Relaxed structures: Pm-3m RuAl(110) on Ia-3 La2O3(110)

8 cells of RuAl(110) on 1 of La2O3(110), with [1-1-1] along [1-1-1]; the film is strained by −4.9% and −4.9% in the plane and +3.5% along its normal. The learned potential PET-MAD placed the film on the substrate, for up to three pairs of terminations. DFT then relaxed up to 6 Å on each side of the interface, with the rest of the substrate held and the rest of the film rigid, and the same atoms of each slab alone.

The strained slab of Pm-3m RuAl(110) alone (48 Al and 48 Ru atoms), relaxed in r2SCAN+rVV10:
96
Lattice="9.8162 0 0 -3.2721 9.2548 0 0 0 24" pbc="T T F"
Ru 0.213 0.29 6.564
Al 2.667 0.29 6.559
Ru 5.121 0.29 6.565
Al 7.576 0.289 6.559
Al -0.605 2.604 6.559
Ru 1.849 2.604 6.564
Al 4.303 2.604 6.559
Ru 6.757 2.603 6.564
Ru -1.423 4.917 6.565
Al 1.032 4.917 6.559
Ru 3.486 4.918 6.565
Al 5.94 4.917 6.559
Al -2.242 7.231 6.559
Ru 0.212 7.231 6.564
Al 2.666 7.231 6.559
Ru 5.12 7.23 6.565
Al 1.031 1.447 8.74
Ru 3.485 1.446 8.732
Al 5.939 1.447 8.74
Ru 8.393 1.447 8.732
Ru 0.213 3.76 8.732
Al 2.667 3.76 8.74
Ru 5.121 3.76 8.732
Al 7.575 3.76 8.74
Al -0.605 6.074 8.74
Ru 1.849 6.074 8.732
Al 4.303 6.074 8.741
Ru 6.757 6.074 8.732
Ru -1.423 8.388 8.732
Al 1.031 8.388 8.74
Ru 3.485 8.388 8.732
Al 5.939 8.388 8.74
Ru 0.213 0.289 10.899
Al 2.667 0.289 10.908
Ru 5.121 0.29 10.899
Al 7.575 0.289 10.908
Al -0.605 2.603 10.908
Ru 1.849 2.603 10.899
Al 4.303 2.603 10.908
Ru 6.757 2.603 10.899
Ru -1.424 4.917 10.899
Al 1.031 4.917 10.908
Ru 3.485 4.917 10.899
Al 5.939 4.917 10.908
Al -2.241 7.231 10.908
Ru 0.213 7.23 10.899
Al 2.667 7.231 10.908
Ru 5.121 7.231 10.899
Al 1.03 1.446 13.079
Ru 3.485 1.446 13.091
Al 5.938 1.446 13.079
Ru 8.393 1.446 13.091
Ru 0.213 3.76 13.091
Al 2.666 3.759 13.079
Ru 5.121 3.76 13.091
Al 7.574 3.759 13.079
Al -0.606 6.073 13.079
Ru 1.849 6.073 13.091
Al 4.302 6.073 13.079
Ru 6.757 6.073 13.091
Ru -1.423 8.387 13.091
Al 1.03 8.387 13.079
Ru 3.485 8.387 13.091
Al 5.938 8.387 13.079
Ru 0.213 0.289 15.241
Ru 5.121 0.289 15.241
Ru 1.849 2.603 15.241
Ru 6.757 2.603 15.241
Ru -1.423 4.916 15.241
Ru 3.485 4.916 15.241
Ru 0.213 7.23 15.241
Ru 5.121 7.23 15.241
Al 2.667 0.288 15.254
Al 7.575 0.288 15.254
Al -0.605 2.602 15.254
Al 4.303 2.602 15.254
Al 1.031 4.916 15.254
Al 5.939 4.916 15.254
Al -2.241 7.23 15.254
Al 2.667 7.23 15.254
Al 1.033 1.447 17.401
Ru 3.489 1.447 17.416
Al 5.941 1.447 17.401
Ru 8.397 1.447 17.416
Ru 0.217 3.761 17.416
Al 2.669 3.76 17.401
Ru 5.125 3.761 17.416
Al 7.577 3.76 17.401
Al -0.603 6.074 17.401
Ru 1.853 6.075 17.416
Al 4.305 6.074 17.401
Ru 6.761 6.075 17.416
Ru -1.42 8.388 17.416
Al 1.033 8.388 17.401
Ru 3.489 8.388 17.416
Al 5.941 8.388 17.401

The interface (48 Al, 40 La, 60 O and 48 Ru atoms), relaxed in r2SCAN+rVV10:
196
Lattice="9.8162 0 0 -3.2721 9.2548 0 0 0 46.08" pbc="T T F"
O 0.89 4.561 7.139
La 4.711 0.272 7.196
O 4.1 2.507 7.207
O 7.115 6.402 7.339
La 1.665 2.4 7.427
La 4.948 6.988 7.4
O 2.652 7.501 7.419
La -1.365 4.477 7.586
O -0.659 2.122 7.677
O 2.568 0.045 7.751
La 1.816 5.771 8.916
O 4.325 5.663 9.123
O 5.628 8.332 9.082
O 5.627 0.937 9.169
La -1.796 7.83 9.206
La 4.753 3.272 9.303
O 2.262 3.368 9.447
O 7.13 3.611 9.398
O -0.551 5.779 9.399
La 8.031 1.32 9.513
O -0.788 9.168 10.997
O 2.236 6.903 11.062
La 4.723 7.082 11.094
O -0.532 2.456 11.22
La 4.898 0.006 11.3
La -1.616 4.638 11.3
O 7.094 6.813 11.35
La 1.826 2.185 11.511
O 4.312 2.358 11.51
O 7.343 0.053 11.593
O 7.095 3.458 13.122
O 4.314 5.945 13.137
La -1.45 7.966 13.052
O -0.551 5.642 13.212
La 8.367 1.421 13.28
O 2.231 3.675 13.348
La 1.822 6.048 13.28
O 0.895 0.901 13.437
O 0.895 8.362 13.423
La 4.722 3.602 13.508
O 4.167 9.246 14.983
La 7.994 4.759 15.055
O -2.488 7.166 15.073
O 4.056 2.019 15.194
La 1.636 2.314 15.284
La 4.908 6.941 15.284
O -0.784 2.609 15.373
O 2.488 6.716 15.494
La 1.822 9.123 15.512
O 5.649 4.636 15.584
La 8.367 1.025 17.059
O 2.377 3.726 17.13
O -0.895 5.52 17.145
O 1.041 0.953 17.219
La 4.722 3.207 17.287
La -1.823 7.834 17.287
O 5.993 1.169 17.445
O 5.503 7.937 17.43
O 0.551 8.241 17.355
La 1.45 5.916 17.516
O 5.76 4.558 18.991
O 8.775 2.271 19.08
La 1.45 2.446 19.063
O 2.721 7.071 19.201
La 4.908 0 19.291
La -1.636 4.627 19.291
O 3.823 2.184 19.381
La 5.095 6.809 19.519
O -2.231 6.984 19.502
O 0.784 4.697 19.591
La 5.099 3.349 21.065
O 0.537 8.066 21.112
O 6.008 1.024 21.193
O 1.043 1.357 21.188
La 8.365 1.446 21.316
La 1.829 6.038 21.294
O 5.533 8.327 21.309
O 4.15 5.524 21.379
O 7.468 3.784 21.505
La -1.827 8.247 21.494
La 4.731 0.117 23.029
O 3.989 2.515 23.028
O 0.948 4.67 23.136
O 7.435 6.667 23.235
La 1.626 2.332 23.334
La 4.946 6.906 23.263
O 2.527 7.253 23.363
O 9.045 2.163 23.541
O 2.374 0.044 23.63
La -1.399 4.525 23.638
O 5.842 1.007 24.834
O 4.268 5.303 24.757
O 5.788 8.473 24.805
La 2.005 5.713 25.079
La 4.734 3.126 25.221
La -1.868 7.974 25.21
La 7.971 1.109 25.389
O 7.175 3.544 25.47
O -0.453 6.02 25.508
O 2.24 3.299 25.577
Al 7.216 3.634 27.244
Al -0.558 5.901 27.288
Al 2.208 3.246 27.376
Al 5.5 1.007 28.097
Al 4.434 5.773 28.105
Al 0.548 1.296 28.304
Ru 4.854 3.373 28.313
Al 0.907 7.944 28.301
Ru 3.323 8.018 28.328
Al 5.757 8.128 28.314
Ru 3.038 1.056 28.387
Ru -1.579 8.138 28.351
Ru 7.899 1.384 28.468
Ru -0.37 3.777 28.514
Ru 1.876 5.51 28.461
Ru 7.019 5.7 28.533
Ru 1.709 2.316 30.357
Ru 6.633 2.271 30.403
Ru 3.208 4.637 30.372
Ru -0.06 6.838 30.353
Al 4.146 2.304 30.532
Al 5.663 4.562 30.505
Ru 4.91 6.872 30.463
Ru 1.632 9.25 30.473
Ru 6.544 9.249 30.465
Ru 8.104 4.523 30.563
Al 2.419 6.963 30.584
Al -0.811 9.193 30.636
Al 4.087 9.158 30.58
Al -0.726 2.278 30.654
Al 0.774 4.58 30.678
Al 7.337 6.943 30.671
Al 0.834 1.134 32.649
Al 0.796 8.047 32.623
Ru 3.282 1.129 32.693
Al 5.731 1.13 32.665
Ru 8.184 1.103 32.696
Ru -0.006 3.433 32.745
Al 2.45 3.433 32.659
Ru 4.896 3.443 32.675
Al 7.346 3.399 32.738
Ru 1.641 5.749 32.699
Ru 6.534 5.716 32.702
Al -0.818 5.763 32.682
Al 4.083 5.751 32.658
Al 5.716 8.044 32.671
Ru -1.649 8.07 32.728
Ru 3.257 8.063 32.713
Ru 1.63 2.276 34.882
Al 4.083 2.276 34.869
Ru 6.538 2.276 34.882
Al 8.991 2.276 34.869
Al 0.811 4.589 34.869
Ru 3.266 4.59 34.882
Al 5.719 4.589 34.869
Ru 8.174 4.59 34.882
Ru -0.006 6.904 34.882
Al 2.447 6.903 34.869
Ru 4.902 6.904 34.882
Al 7.355 6.903 34.869
Al -0.825 9.217 34.869
Ru 1.63 9.217 34.882
Al 4.083 9.217 34.869
Ru 6.538 9.217 34.882
Al 0.812 1.119 37.045
Ru 3.266 1.119 37.031
Al 5.72 1.119 37.045
Ru 8.174 1.119 37.031
Ru -0.006 3.433 37.031
Al 2.448 3.432 37.045
Ru 4.902 3.433 37.031
Al 7.356 3.432 37.045
Al -0.824 5.746 37.045
Ru 1.63 5.746 37.031
Al 4.084 5.746 37.045
Ru 6.538 5.746 37.031
Ru -1.642 8.06 37.031
Al 0.812 8.06 37.045
Ru 3.266 8.06 37.031
Al 5.72 8.06 37.045
Ru 1.634 2.277 39.207
Al 4.086 2.277 39.192
Ru 6.542 2.277 39.207
Al 8.994 2.277 39.192
Al 0.814 4.59 39.192
Ru 3.27 4.591 39.207
Al 5.722 4.59 39.192
Ru 8.178 4.591 39.207
Ru -0.002 6.905 39.207
Al 2.45 6.904 39.192
Ru 4.906 6.905 39.207
Al 7.358 6.904 39.192
Al -0.822 9.218 39.192
Ru 1.634 9.219 39.207
Al 4.086 9.218 39.192
Ru 6.542 9.219 39.207
